Relaxed structures from a DFT study of these cases:
- an O vacancy with added F near the interface of amorphous Al2O3 on amorphous SiO2
- an O vacancy near the interface of amorphous Al2O3 on amorphous SiO2

They can include metastable forms and reference structures, such as a clean host or a free molecule. Learned potentials proposed many of the starting structures, and made any amorphous part.

A periodic cell (Al52FO147Si35, charge -1), relaxed in r2SCAN:
235
Lattice="11 0 0 0 11 0 0 0 24.3453" pbc="T T T"
Si 7.271 7.431 0.147
Al 2.506 8.626 0.075
Al 5.415 0.958 0.185
Al 2.634 2.938 0.17
O 3.077 6.188 0.316
O 4.324 8.649 0.268
O 1.176 1.987 0.403
Si 8.992 5.17 0.427
O 4.191 2.173 0.548
Al 6.067 4.944 0.672
O 2.622 10.322 0.711
Al 1.126 0.246 0.807
Al 10.641 2.843 0.866
O 7.732 4.392 1.149
O 6.269 6.635 1.126
O 8.235 8.41 1.101
O 9.523 1.601 1.158
Al 9.963 7.785 1.21
O 9.65 6.071 1.659
O 2.043 8.022 1.686
O 5.238 0.184 1.786
O 2.745 3.705 1.805
Al 4.269 9.697 1.83
Al 2.584 6.364 1.996
O 5.517 4.15 2.121
Al 4.284 2.965 2.214
O 0.042 3.611 2.414
Al 8.547 1.327 2.516
O 0.772 10.893 2.53
O 10.665 8.562 2.559
Al 7.469 9.162 2.62
O 5.742 8.661 2.658
O 7.572 10.883 2.762
Al 1.432 9.216 2.882
Al 10.415 5.189 3.018
O 7.142 2.301 3.146
Al 7.159 4.16 3.05
O 1.355 5.598 3.052
Al 1.637 3.721 3.217
Al 5.977 0.878 3.307
O 3.803 6.583 3.346
O 3.219 9.785 3.27
Al 5.542 7.08 3.555
O 4.492 2.013 3.68
O 8.838 4.391 3.684
O 8.398 8.338 3.845
Al 0.379 0.912 3.914
O 9.656 1.377 3.902
O 1.718 2.034 3.932
O 6.446 5.564 4.081
O 10.186 6.308 4.345
Al 10.282 8.045 4.26
O 2.88 4.088 4.467
O 1.071 8.569 4.503
O 5.563 10.811 4.693
Al 3 5.798 4.8
Al 3.911 10.192 4.828
Al 3.206 2.331 5.011
O 6.045 7.784 5.239
Al 9.373 2.376 5.334
Al 9.07 5.226 5.309
O 10.864 3.259 5.427
O 0.267 10.928 5.427
Al 7.878 8.266 5.535
O 3.029 0.505 5.654
O 3.598 8.708 5.757
O 4.347 5.843 5.936
O 8.289 3.619 6.015
Al 6.219 6.001 5.991
Al 1.891 8.313 5.998
O 9.818 8.506 5.99
O 7.949 10.043 5.972
O 8.044 6.514 6.114
O 1.881 6.559 6.115
Al 9.684 10.38 6.326
Al 6.457 10.924 6.251
Al 1.585 0.146 6.579
O 9.441 1.198 6.652
O 6.473 1.538 6.735
O 3.434 2.966 6.721
O 10.201 5.415 6.723
Al 4.883 8.098 6.928
Al 10.874 3.865 7.029
O 5.981 4.452 6.972
Al 7.036 3.079 7.127
O 5.685 9.7 7.204
Al 4.236 4.577 7.293
O 1.581 9.508 7.346
O 1.182 1.42 7.719
O 1.411 4.2 7.724
Al 9.536 6.751 7.652
Al 1.657 5.925 7.79
Al 10.396 1.275 8.241
O 9.963 10.452 8.161
Al 2.419 2.805 8.262
O 9.985 3.05 8.365
O 3.337 5.855 8.366
O 0.265 6.915 8.431
O 8.536 8.061 8.455
O 3.893 8.766 8.534
O 8.497 5.638 8.708
O 7.236 3.239 8.958
O 4.109 3.618 8.998
Al 7.18 6.945 9.048
Al 2.333 9.356 8.984
Al 5.503 9.593 8.968
Al 8.68 9.667 9.024
Al 8.836 4.029 9.316
O 7.176 10.453 9.29
O 4.88 0.147 9.658
Al 5.706 3.667 9.799
O 6.032 8.137 9.89
O 1.787 2.709 9.95
O 2.276 10.82 9.979
O 10.701 0.978 10.146
Al 3.562 5.338 10.13
O 1.58 5.444 10.232
Al 0.524 6.875 10.187
O 5.472 5.312 10.349
O 1.759 8.19 10.278
Al 6.467 0.68 10.443
Al 1.483 1.216 10.807
F 9.336 9.937 10.755
O 8.119 1.223 10.89
O 9.669 4.088 10.863
O 7.594 6.677 10.958
O 5.769 2.411 11.081
O 10.149 7.338 11.076
Al 3.882 10.783 11.078
Si 9.507 0.557 11.167
O 3.861 6.837 11.167
Al 1.369 3.944 11.277
Al 5.742 6.988 11.261
Si 2.779 7.957 11.606
O 3.183 4.127 11.681
Si 8.837 7.048 11.95
O 3.518 9.307 11.905
O 5.669 10.899 11.887
O 2.979 0.976 12.041
O 0.793 2.299 12.194
O 7.469 3.949 12.212
Si 9.048 4.279 12.35
Si 6.299 2.945 12.575
O 9.997 0.598 12.688
O 0.764 4.874 12.663
O 1.813 7.346 12.737
O 9.117 5.774 12.924
O 5.892 7.634 12.899
O 8.423 8.271 12.946
Si 10.64 1.985 13.322
O 5.185 3.846 13.326
Si 3.578 4.02 13.268
Si 5.963 0.211 13.45
O 9.596 3.186 13.392
O 6.734 1.657 13.463
Si 1.511 5.96 13.559
Si 3.125 1.099 13.674
Si 7.01 8.374 13.777
O 2.986 2.679 13.996
O 2.959 5.311 14.03
O 6.763 9.981 14.073
O 4.535 0.482 14.156
O 2.007 0.209 14.415
O 0.589 6.412 14.784
O 10.996 1.684 14.857
O 7.159 7.746 15.266
Si 0.977 0.632 15.594
O 0.207 10.366 16.184
Si 10.979 6.524 16.251
O 9.819 5.423 16.519
O 10.338 7.989 16.515
O 1.779 1.346 16.774
Si 6.931 7.856 16.858
O 5.449 7.307 17.213
O 1.183 6.294 17.291
Si 10.71 9.334 17.327
O 7.155 9.436 17.311
O 7.836 6.746 17.619
O 8.222 1.199 17.671
O 1.774 3.754 17.663
Si 8.878 5.539 17.843
O 3.269 8.333 17.924
O 8.234 4.034 18.049
Si 1.905 2.221 18.108
O 9.488 9.971 18.147
Si 8.01 10.594 18.125
O 3.472 5.694 18.25
Si 1.914 5.246 18.259
Si 4.28 7.112 18.286
O 0.786 8.995 18.462
Si 8.078 2.529 18.671
O 3.354 1.953 18.783
Si 2.279 8.978 19.021
O 9.803 6.099 19.059
O 0.802 1.737 19.212
O 6.597 2.292 19.312
O 2.707 10.487 19.308
O 7.31 10.748 19.584
O 1.168 5.218 19.706
O 4.796 7.23 19.83
Si 3.398 0.795 19.923
O 9.133 2.434 19.916
Si 6.413 0.95 20.228
O 4.894 0.459 20.29
Si 10.75 5.741 20.334
O 2.419 8.056 20.343
Si 0.874 1.431 20.825
O 9.791 4.713 21.125
Si 3.771 7.513 21.077
O 2.464 1.28 21.174
O 0.067 0.13 21.301
Si 9.655 3.141 21.301
O 0.131 6.825 21.432
O 0.167 2.64 21.616
O 6.785 1.281 21.724
O 4.432 8.696 21.948
O 3.519 6.223 21.994
O 10.103 8.983 22.189
O 8.658 2.813 22.519
Si 10.279 10.524 22.605
Si 0.202 7.876 22.651
O 8.84 0.209 22.834
Si 7.839 1.47 22.925
O 1.718 8.382 22.921
O 2.657 4.035 23.22
Si 5.181 9.146 23.284
Si 3.597 5.336 23.357
O 6.605 8.368 23.381
O 5.245 10.718 23.364
O 5.135 4.873 23.599
O 8.231 6.278 23.821
O 0.088 10.555 23.984
O 10.728 7.373 24.1
O 10.122 4.201 24.243
O 6.982 1.646 24.27

A periodic cell (Al52FO147Si35, net moment 1 μB), relaxed in r2SCAN:
235
Lattice="11 0 0 0 11 0 0 0 24.3453" pbc="T T T"
Al 2.384 8.409 0.042
Al 5.344 1 0.134
Al 2.49 2.909 0.145
O 2.873 6.336 0.201
Si 7.121 7.417 0.244
O 1.039 1.948 0.367
Si 8.894 5.154 0.411
O 4.19 8.697 0.355
O 4.066 2.161 0.512
Al 5.993 4.815 0.584
O 2.386 10.291 0.595
Al 0.881 0.209 0.755
Al 10.509 2.807 0.843
O 7.645 4.348 1.138
O 9.43 1.536 1.17
O 6.061 6.544 1.173
Al 9.845 7.761 1.228
O 8.086 8.312 1.243
O 9.536 6.039 1.649
Al 3.839 10.001 1.615
O 5.133 0.192 1.741
O 1.859 7.995 1.692
O 2.624 3.704 1.771
Al 2.376 6.312 1.934
O 5.429 4.106 2.075
Al 4.16 2.952 2.184
O 10.909 3.545 2.397
O 0.619 10.858 2.502
Al 8.501 1.272 2.565
O 10.508 8.534 2.597
Al 7.402 9.1 2.823
O 7.488 10.842 2.782
Al 5.423 6.783 2.91
O 5.787 8.475 2.937
Al 1.252 9.183 2.875
Al 7.125 4.114 2.999
Al 10.309 5.148 2.996
O 1.179 5.539 2.957
O 7.079 2.275 3.107
Al 1.503 3.686 3.204
O 3.679 6.438 3.182
O 3.062 9.869 3.181
Al 5.92 0.865 3.265
O 4.407 1.993 3.635
O 8.752 4.382 3.693
Al 0.317 0.863 3.919
O 1.643 1.997 3.903
O 6.358 5.617 3.916
O 9.605 1.369 3.956
O 8.375 8.4 4.086
O 10.152 6.277 4.324
Al 10.182 8.004 4.33
O 2.758 4.072 4.436
O 0.966 8.544 4.512
Al 3.855 10.283 4.689
O 5.539 10.843 4.691
Al 3.018 5.76 4.781
Al 3.148 2.339 4.993
Al 9.416 2.401 5.386
O 10.869 3.368 5.397
Al 9.126 5.204 5.354
O 0.238 10.89 5.454
O 2.986 0.532 5.602
O 3.53 8.797 5.609
Al 6.214 5.941 5.747
O 4.396 5.719 5.822
Al 7.869 8.225 5.796
O 7.987 6.4 5.997
Al 1.846 8.325 5.976
O 8.372 3.654 6.06
O 1.985 6.586 6.138
O 6.085 7.734 6.127
O 7.955 10.049 6.118
O 9.831 8.364 6.185
Al 6.478 0.029 6.251
Al 9.676 10.433 6.449
Al 1.585 0.151 6.586
O 9.504 1.257 6.712
O 6.552 1.657 6.691
O 3.524 2.96 6.684
O 10.293 5.512 6.734
Al 4.698 8.492 6.873
Al 10.983 3.961 7.021
O 6.097 4.59 6.999
Al 7.123 3.177 7.172
Al 4.342 4.545 7.263
O 5.559 9.971 7.255
O 1.655 9.514 7.354
Al 9.826 6.954 7.629
O 1.265 1.466 7.691
O 1.553 4.239 7.688
Al 1.856 5.95 7.867
O 10.085 10.522 8.2
Al 10.498 1.34 8.302
Al 2.519 2.807 8.251
O 3.564 5.869 8.34
O 10.126 3.143 8.377
O 0.476 6.98 8.471
O 8.786 8.174 8.541
O 3.947 8.712 8.506
O 8.717 5.751 8.73
O 7.381 3.367 8.964
O 4.265 3.607 8.97
Al 2.389 9.363 9.018
Al 5.642 9.536 8.991
Al 8.999 4.121 9.347
Al 8.918 9.78 9.277
Al 7.749 7.048 9.399
O 7.245 10.264 9.357
O 6.166 7.85 9.588
O 4.987 0.069 9.692
Al 5.841 3.647 9.833
O 1.94 2.719 9.95
O 2.396 10.832 9.983
O 10.855 1.046 10.132
Al 3.728 5.329 10.135
O 1.767 5.447 10.16
Al 0.674 6.863 10.254
O 1.889 8.197 10.329
O 5.614 5.265 10.438
Al 6.577 0.58 10.455
O 8.221 1.138 10.577
Al 1.587 1.226 10.824
F 9.53 9.768 10.829
O 9.834 4.335 10.883
O 5.916 2.389 11.09
O 7.784 6.779 11.127
O 3.998 6.86 11.132
Al 3.99 10.803 11.113
Si 9.638 1.33 11.234
Al 5.859 6.947 11.225
O 10.336 7.281 11.209
Al 1.534 3.956 11.276
Si 2.928 7.97 11.639
O 3.337 4.145 11.681
O 3.683 9.311 11.904
O 5.791 10.898 11.926
O 3.087 0.982 12.066
Si 9.052 7.112 12.146
O 0.954 2.349 12.226
O 7.674 3.909 12.203
Si 9.233 4.336 12.404
Si 6.465 2.949 12.572
O 0.931 4.965 12.597
O 10.037 0.733 12.713
O 2.005 7.383 12.805
O 6.014 7.746 12.791
O 9.218 5.801 13.069
O 8.575 8.298 13.128
O 5.351 3.863 13.312
Si 3.739 4.032 13.272
Si 10.768 2.062 13.367
Si 6.097 0.237 13.481
O 6.902 1.662 13.457
O 9.847 3.361 13.524
Si 1.665 5.979 13.58
Si 3.248 1.12 13.7
Si 7.081 8.409 13.796
O 3.133 2.705 14.002
O 3.11 5.316 14.038
O 6.865 10.006 14.131
O 4.671 0.533 14.177
O 2.146 0.221 14.448
O 0.702 6.375 14.791
O 0.146 1.719 14.887
O 7.057 7.711 15.256
Si 1.078 0.619 15.603
O 0.275 10.348 16.14
Si 10.99 6.505 16.215
O 10.345 7.978 16.43
O 9.809 5.419 16.454
O 1.853 1.298 16.823
Si 6.873 7.828 16.85
O 5.404 7.27 17.242
Si 10.693 9.326 17.249
O 1.141 6.282 17.317
O 7.088 9.405 17.305
O 8.156 1.179 17.602
O 7.808 6.721 17.572
O 1.719 3.735 17.675
Si 8.849 5.51 17.767
O 3.207 8.309 17.915
O 8.197 4.007 17.967
O 9.449 9.973 18.028
Si 1.88 2.209 18.134
Si 7.965 10.578 18.07
Si 1.867 5.226 18.274
O 3.426 5.676 18.292
Si 4.223 7.1 18.297
O 0.713 8.976 18.436
Si 8.014 2.509 18.595
O 3.308 1.994 18.871
O 9.759 6.05 19.003
Si 2.206 8.979 18.985
O 0.752 1.7 19.209
O 6.526 2.273 19.232
O 2.634 10.493 19.247
O 7.295 10.754 19.55
O 1.122 5.201 19.724
O 4.723 7.265 19.849
Si 3.336 0.762 19.927
O 9.059 2.41 19.858
O 4.84 0.381 20.232
Si 6.342 0.935 20.152
Si 10.68 5.713 20.294
O 2.33 8.096 20.34
Si 0.8 1.373 20.815
O 9.727 4.682 21.088
Si 3.663 7.515 21.059
O 2.385 1.188 21.196
Si 9.589 3.11 21.236
O 10.957 0.09 21.291
O 0.002 6.811 21.399
O 0.088 2.592 21.593
O 6.639 1.325 21.661
O 3.369 6.19 21.921
O 4.292 8.63 22.046
O 9.915 8.951 22.134
O 8.58 2.807 22.457
Si 10.1 10.491 22.548
Si 0.017 7.857 22.615
O 8.665 0.196 22.75
Si 7.716 1.493 22.836
O 1.525 8.358 22.916
O 2.481 4.064 23.248
Si 3.422 5.36 23.304
Si 5.047 9.149 23.343
O 5.115 10.721 23.37
O 6.463 8.366 23.501
O 4.954 4.903 23.6
O 8.001 6.233 23.876
O 10.836 10.498 23.97
O 10.503 7.348 24.062
O 6.874 1.727 24.192
O 10.006 4.177 24.219

A periodic cell (Al52FO147Si35, charge -1), relaxed in r2SCAN:
235
Lattice="11 0 0 0 11 0 0 0 24.3453" pbc="T T T"
Al 2.399 8.411 0.044
Al 5.343 0.976 0.146
Al 2.499 2.903 0.149
O 2.873 6.33 0.196
Si 7.131 7.397 0.243
O 1.05 1.937 0.361
Si 8.888 5.126 0.405
O 4.21 8.669 0.354
O 4.068 2.141 0.513
Al 5.984 4.798 0.586
O 2.432 10.281 0.594
Al 0.926 0.195 0.746
Al 10.51 2.78 0.84
O 7.636 4.326 1.124
O 9.413 1.524 1.161
O 6.065 6.527 1.168
Al 9.847 7.739 1.245
O 8.092 8.297 1.239
O 9.538 6.013 1.634
Al 3.873 9.955 1.648
O 5.145 0.174 1.75
O 1.883 8.002 1.694
O 2.635 3.689 1.768
Al 2.378 6.311 1.936
O 5.424 4.086 2.072
Al 4.159 2.928 2.196
O 10.912 3.513 2.39
O 0.636 10.843 2.481
Al 8.505 1.264 2.572
O 10.531 8.506 2.606
Al 7.404 9.085 2.827
O 7.498 10.827 2.79
O 1.165 5.52 2.904
Al 5.421 6.777 2.912
O 5.776 8.476 2.896
Al 1.269 9.173 2.897
Al 7.119 4.102 3.006
Al 10.3 5.111 2.986
O 7.075 2.261 3.099
Al 1.508 3.683 3.197
O 3.677 6.43 3.185
O 3.073 9.863 3.204
Al 5.924 0.851 3.283
O 4.41 1.974 3.646
O 8.744 4.37 3.673
Al 0.335 0.862 3.894
O 9.619 1.363 3.948
O 1.654 1.998 3.888
O 6.35 5.608 3.902
O 8.381 8.349 4.058
O 10.184 6.224 4.321
Al 10.21 7.947 4.333
O 2.755 4.07 4.432
O 1.005 8.499 4.517
Al 3.858 10.288 4.724
O 5.552 10.819 4.701
Al 3.04 5.749 4.806
Al 3.144 2.33 5.016
Al 9.421 2.356 5.417
O 10.841 3.38 5.389
Al 9.159 5.154 5.367
O 0.279 10.863 5.387
O 2.97 0.53 5.619
O 3.606 8.783 5.626
O 4.42 5.701 5.824
Al 6.231 5.922 5.751
Al 7.899 8.182 5.783
O 7.997 6.356 5.958
Al 1.913 8.32 5.981
O 8.364 3.618 6.051
O 2.01 6.579 6.138
O 6.117 7.72 6.141
O 9.839 8.299 6.14
O 8.002 10.014 6.082
Al 6.534 0.008 6.244
Al 9.746 10.39 6.366
Al 1.545 0.153 6.624
O 6.557 1.646 6.633
O 9.492 1.18 6.699
O 3.539 2.967 6.69
O 10.296 5.497 6.76
Al 4.764 8.511 6.925
Al 10.992 3.931 7.037
O 6.115 4.577 6.994
Al 7.115 3.15 7.175
Al 4.362 4.544 7.292
O 1.769 9.507 7.341
O 5.665 9.967 7.305
Al 9.851 6.969 7.64
O 1.249 1.509 7.665
O 1.564 4.247 7.68
Al 1.866 5.951 7.878
O 10.376 10.341 8.009
Al 2.49 2.789 8.232
O 10.097 3.134 8.345
O 3.577 5.895 8.34
Al 10.35 1.243 8.408
O 0.497 6.997 8.468
O 8.829 8.255 8.538
O 4.017 8.75 8.55
O 8.735 5.796 8.758
O 7.357 3.343 8.972
O 4.299 3.646 8.975
Al 2.45 9.4 9.027
Al 5.709 9.588 9.056
Al 8.999 9.991 9.115
Al 8.975 4.112 9.303
Al 7.82 7.141 9.435
O 7.298 10.291 9.511
O 6.21 7.877 9.614
O 5.058 0.118 9.751
Al 5.842 3.654 9.881
O 2.035 2.761 9.956
O 2.498 10.86 9.993
O 0.07 1.068 10.131
Al 3.742 5.338 10.138
O 1.775 5.467 10.152
Al 0.698 6.896 10.249
O 1.906 8.23 10.33
O 5.617 5.284 10.458
Al 6.63 0.629 10.591
Si 9.568 0.666 10.805
Al 1.682 1.27 10.844
F 9.638 9.798 10.803
O 9.717 4.176 10.877
O 4.009 6.88 11.133
Al 4.032 10.819 11.15
O 8.114 1.296 11.205
O 5.826 2.444 11.176
O 7.808 6.778 11.15
Al 5.877 6.954 11.22
O 10.346 7.275 11.212
Al 1.543 3.968 11.277
Si 2.941 7.989 11.644
O 3.32 4.184 11.734
O 3.691 9.323 11.937
O 5.752 10.934 12.015
O 3.109 0.982 12.118
O 0.987 2.406 12.203
Si 9.076 7.074 12.167
O 7.548 4.014 12.296
O 10.164 0.646 12.396
Si 9.139 4.284 12.385
O 0.88 5.001 12.56
Si 6.396 2.981 12.651
O 2.009 7.389 12.802
O 6.038 7.782 12.78
O 9.258 5.746 13.062
Si 10.725 1.934 13.166
O 8.611 8.269 13.154
Si 3.686 4.034 13.329
O 9.735 3.177 13.361
O 5.29 3.912 13.405
Si 6.074 0.264 13.563
O 6.777 1.733 13.617
Si 1.611 5.993 13.562
Si 3.244 1.097 13.752
Si 7.104 8.434 13.787
O 3.115 2.683 14.057
O 3.007 5.296 14.1
O 6.907 10.029 14.149
O 4.634 0.468 14.278
O 2.131 0.188 14.477
O 0.006 1.557 14.716
O 0.624 6.426 14.754
O 7.054 7.719 15.248
Si 0.979 0.59 15.534
O 0.249 10.302 16.141
Si 10.944 6.519 16.191
O 9.783 5.414 16.455
O 10.267 7.969 16.459
O 1.655 1.369 16.759
Si 6.856 7.839 16.833
O 5.378 7.304 17.228
O 1.117 6.311 17.277
Si 10.656 9.313 17.262
O 7.08 9.414 17.294
O 8.133 1.191 17.603
O 7.769 6.721 17.572
O 1.683 3.776 17.655
Si 8.823 5.522 17.764
O 3.188 8.343 17.926
O 8.172 4.019 17.974
Si 1.8 2.238 18.079
O 9.431 9.991 18.052
Si 7.944 10.588 18.063
Si 1.84 5.264 18.245
O 3.399 5.707 18.27
Si 4.203 7.127 18.286
O 0.676 8.944 18.45
Si 7.991 2.52 18.592
O 3.252 1.972 18.759
O 9.731 6.075 18.999
Si 2.169 8.983 18.996
O 0.704 1.763 19.2
O 6.504 2.289 19.234
O 2.559 10.508 19.262
O 7.254 10.758 19.535
O 1.102 5.247 19.701
O 4.709 7.269 19.839
Si 3.293 0.794 19.871
O 9.034 2.42 19.854
Si 6.309 0.941 20.138
O 4.796 0.415 20.183
Si 10.66 5.741 20.284
O 2.322 8.1 20.348
Si 0.78 1.414 20.797
O 2.376 1.272 21.146
O 9.716 4.697 21.072
Si 3.656 7.512 21.059
Si 9.55 3.13 21.232
O 10.987 0.095 21.26
O 10.983 6.826 21.404
O 0.037 2.592 21.611
O 6.614 1.292 21.654
O 3.366 6.182 21.915
O 4.299 8.619 22.046
O 9.926 8.977 22.129
O 8.506 2.853 22.428
Si 10.127 10.519 22.529
Si 0.017 7.874 22.621
O 8.703 0.249 22.717
Si 7.698 1.503 22.819
O 1.532 8.355 22.919
O 2.486 4.055 23.245
Si 3.422 5.354 23.303
Si 5.061 9.129 23.346
O 5.133 10.7 23.372
O 6.476 8.344 23.491
O 4.955 4.898 23.593
O 8.011 6.218 23.868
O 10.876 10.526 23.94
O 10.502 7.371 24.066
O 6.863 1.714 24.179
O 9.999 4.147 24.209

A periodic cell (Al52FO147Si35, charge +1), relaxed in r2SCAN:
235
Lattice="11 0 0 0 11 0 0 0 24.3453" pbc="T T T"
Al 2.372 8.417 0.033
Al 5.367 1.007 0.106
Al 2.497 2.909 0.13
O 2.879 6.353 0.189
Si 7.11 7.397 0.257
O 4.176 8.727 0.349
O 1.041 1.958 0.373
Si 8.894 5.139 0.403
O 4.072 2.15 0.482
Al 5.995 4.79 0.573
O 2.345 10.298 0.606
Al 0.842 0.226 0.769
Al 10.512 2.794 0.861
O 7.651 4.333 1.141
O 9.449 1.511 1.197
O 6.051 6.516 1.182
Al 9.832 7.759 1.202
O 8.07 8.277 1.269
O 9.553 6.028 1.631
Al 3.812 10.036 1.594
O 5.125 0.212 1.728
O 1.849 7.996 1.69
O 2.655 3.676 1.778
Al 2.381 6.319 1.92
O 5.44 4.069 2.067
Al 4.181 2.899 2.167
O 10.914 3.508 2.435
O 0.584 10.879 2.521
Al 8.498 1.21 2.566
O 10.479 8.532 2.581
Al 1.226 9.207 2.845
O 7.473 10.789 2.786
O 1.2 5.506 2.933
Al 5.432 6.752 2.913
Al 7.408 9.042 2.88
Al 7.125 4.07 2.976
Al 10.332 5.137 2.963
O 5.787 8.436 2.979
O 7.084 2.237 3.09
Al 1.536 3.651 3.185
O 3.689 6.4 3.177
O 3.053 9.899 3.172
Al 5.928 0.836 3.252
O 4.418 1.989 3.663
O 8.745 4.361 3.69
O 1.686 1.957 3.877
O 6.35 5.575 3.938
Al 0.293 0.889 3.958
O 9.538 1.265 3.997
O 8.356 8.314 4.153
O 10.164 6.245 4.309
Al 10.173 7.985 4.309
O 2.73 4.038 4.507
O 0.961 8.559 4.472
Al 3.85 10.304 4.67
O 5.539 10.829 4.687
Al 3.042 5.732 4.759
Al 3.146 2.324 5.013
Al 9.103 5.163 5.288
Al 9.35 2.166 5.495
O 10.896 2.976 5.488
O 0.214 10.852 5.476
O 2.995 0.545 5.649
O 3.551 8.816 5.604
Al 6.196 5.916 5.745
O 4.373 5.719 5.875
Al 7.887 8.179 5.929
Al 1.862 8.312 5.908
O 1.914 6.564 5.981
O 8.019 6.318 6.062
O 6.096 7.693 6.145
O 7.985 10.003 6.086
Al 6.549 0.02 6.19
O 8.502 3.595 6.155
O 9.896 8.317 6.175
Al 9.693 10.238 6.546
Al 1.567 0.087 6.561
O 6.66 1.67 6.556
O 10.34 5.411 6.662
Al 4.757 8.554 6.846
O 9.45 1.041 6.852
O 3.49 2.966 6.89
Al 10.775 3.771 6.997
O 6.09 4.564 6.988
Al 7.133 3.176 7.178
O 1.653 9.457 7.329
O 5.655 10.008 7.258
Al 4.316 4.598 7.369
Al 9.684 6.819 7.53
Al 1.554 5.864 7.586
O 1.327 4.135 7.663
O 1.161 1.281 7.765
O 8.364 8.009 8.117
Al 2.21 2.7 8.155
O 3.198 5.801 8.271
Al 10.4 1.129 8.393
O 10.098 2.95 8.434
O 0.34 6.962 8.41
O 9.963 10.255 8.392
O 4.011 8.77 8.459
O 8.882 5.688 8.842
O 7.447 3.355 8.961
Al 2.446 9.348 8.957
Al 5.677 9.638 8.996
O 4.59 4.116 9.221
Al 8.724 9.34 9.348
Al 9.076 4.011 9.374
Al 7.616 6.854 9.377
O 7.289 10.332 9.496
O 6.137 7.965 9.611
O 5.014 0.191 9.668
O 1.985 2.7 9.923
Al 6.144 3.975 9.988
Al 3.374 5.195 10.017
O 2.402 10.781 9.988
Al 0.687 6.89 10.149
O 10.848 0.998 10.24
O 1.563 5.366 10.218
O 2.029 8.08 10.185
O 6.607 5.66 10.409
Al 6.588 0.738 10.471
O 8.508 7.866 10.59
Al 1.628 1.216 10.833
O 8.245 1.34 10.775
O 9.872 4.052 10.936
O 4.055 6.601 11.001
F 9.479 10.078 11.027
O 5.956 2.564 11.114
Al 5.771 7.126 11.138
Al 4.023 10.778 11.072
Si 9.596 0.695 11.245
Al 1.366 3.954 11.351
O 10.81 7.552 11.452
Si 3.042 7.835 11.483
O 3.979 9.102 11.577
O 3.199 4.126 11.702
O 5.75 0.031 11.922
Si 9.314 7.486 11.992
O 3.015 0.833 12.099
O 0.911 2.374 12.225
O 7.659 3.935 12.35
Si 9.194 4.429 12.371
O 9.035 6.005 12.566
Si 6.415 3.007 12.656
O 0.843 5.023 12.661
O 6.318 7.73 12.653
O 9.948 0.902 12.784
O 2.236 7.357 12.764
O 8.787 8.458 13.172
Si 3.658 4.019 13.278
O 5.279 3.97 13.287
Si 10.746 2.198 13.402
Si 6.042 0.254 13.503
O 9.85 3.518 13.524
O 6.759 1.72 13.572
Si 1.658 6.04 13.578
Si 3.198 1.042 13.733
Si 7.25 8.455 13.758
O 3.156 2.635 13.979
O 6.91 10.038 14.04
O 3.017 5.26 14.097
O 4.592 0.38 14.201
O 2.042 0.22 14.478
O 0.68 6.595 14.717
O 0.133 1.836 14.905
O 7.13 7.755 15.203
Si 1.011 0.693 15.645
Si 10.996 6.609 16.175
O 0.146 10.47 16.183
O 9.83 5.493 16.373
O 10.324 8.059 16.445
O 1.833 1.355 16.834
Si 6.915 7.87 16.809
O 1.174 6.339 17.229
O 5.432 7.35 17.191
O 7.147 9.448 17.248
Si 10.675 9.387 17.296
O 7.818 6.734 17.519
O 8.199 1.199 17.593
O 1.734 3.8 17.645
Si 8.88 5.537 17.705
O 8.251 4.025 17.902
O 3.264 8.405 17.917
Si 1.88 2.284 18.141
O 9.454 9.98 18.147
Si 7.981 10.61 18.081
Si 1.895 5.301 18.217
O 3.452 5.752 18.215
Si 4.26 7.169 18.264
O 0.761 9.014 18.407
Si 8.041 2.543 18.568
O 3.311 2.056 18.86
O 9.794 6.082 18.933
Si 2.24 9.039 18.991
O 0.755 1.793 19.223
O 6.544 2.317 19.187
O 2.611 10.562 19.28
O 7.26 10.789 19.529
O 1.159 5.3 19.671
O 9.063 2.458 19.846
O 4.751 7.282 19.824
Si 3.333 0.837 19.932
Si 6.336 0.993 20.126
O 4.835 0.445 20.218
Si 10.705 5.776 20.241
O 2.364 8.126 20.324
Si 0.807 1.436 20.826
O 9.767 4.736 21.037
Si 3.689 7.523 21.039
O 2.396 1.287 21.202
Si 9.583 3.173 21.221
O 0.009 0.118 21.286
O 10.992 6.887 21.342
O 6.633 1.387 21.635
O 0.057 2.621 21.621
O 3.384 6.199 21.904
O 4.31 8.631 22.039
O 9.9 9.006 22.116
O 8.534 2.919 22.424
Si 10.113 10.543 22.528
Si 10.997 7.9 22.586
O 8.703 0.306 22.695
Si 7.717 1.571 22.799
O 1.507 8.379 22.911
O 2.474 4.083 23.251
Si 3.426 5.372 23.291
Si 5.055 9.15 23.34
O 5.148 10.721 23.354
O 6.458 8.351 23.518
O 4.952 4.901 23.596
O 7.985 6.212 23.881
O 10.467 7.363 24.022
O 10.815 10.52 23.967
O 6.883 1.765 24.17
O 10.014 4.159 24.235
